Relaxed structures: P6/mmm YSi2(10-10) on Fm-3m PaAs(100)

1 cell of YSi2(10-10) on 1 of PaAs(100), with [1-210] along [011]; the film is strained by +2.6% and +0.3% in the plane and −0.9% along its normal. The learned potential PET-MAD placed the film on the substrate, for up to three pairs of terminations. DFT then relaxed up to 6 Å on each side of the interface, with the rest of the substrate held and the rest of the film rigid, and the same atoms of each slab alone.

The strained slab of P6/mmm YSi2(10-10) alone (8 Si and 4 Y atoms), relaxed in r2SCAN+rVV10:
12
Lattice="4.0782 0 0 0 4.0782 0 0 0 25.92" pbc="T T F"
Si 0.088 0.063 6.691
Y 2.128 2.102 7.787
Si 0.088 0.064 8.944
Si 2.127 0.062 10.116
Y 0.088 2.103 11.313
Si 2.128 0.067 12.387
Si 0.088 0.059 13.539
Y 2.124 2.102 14.649
Si 0.087 0.062 15.845
Si 2.13 0.068 17.028
Y 0.086 2.102 18.216
Si 2.121 0.06 19.299
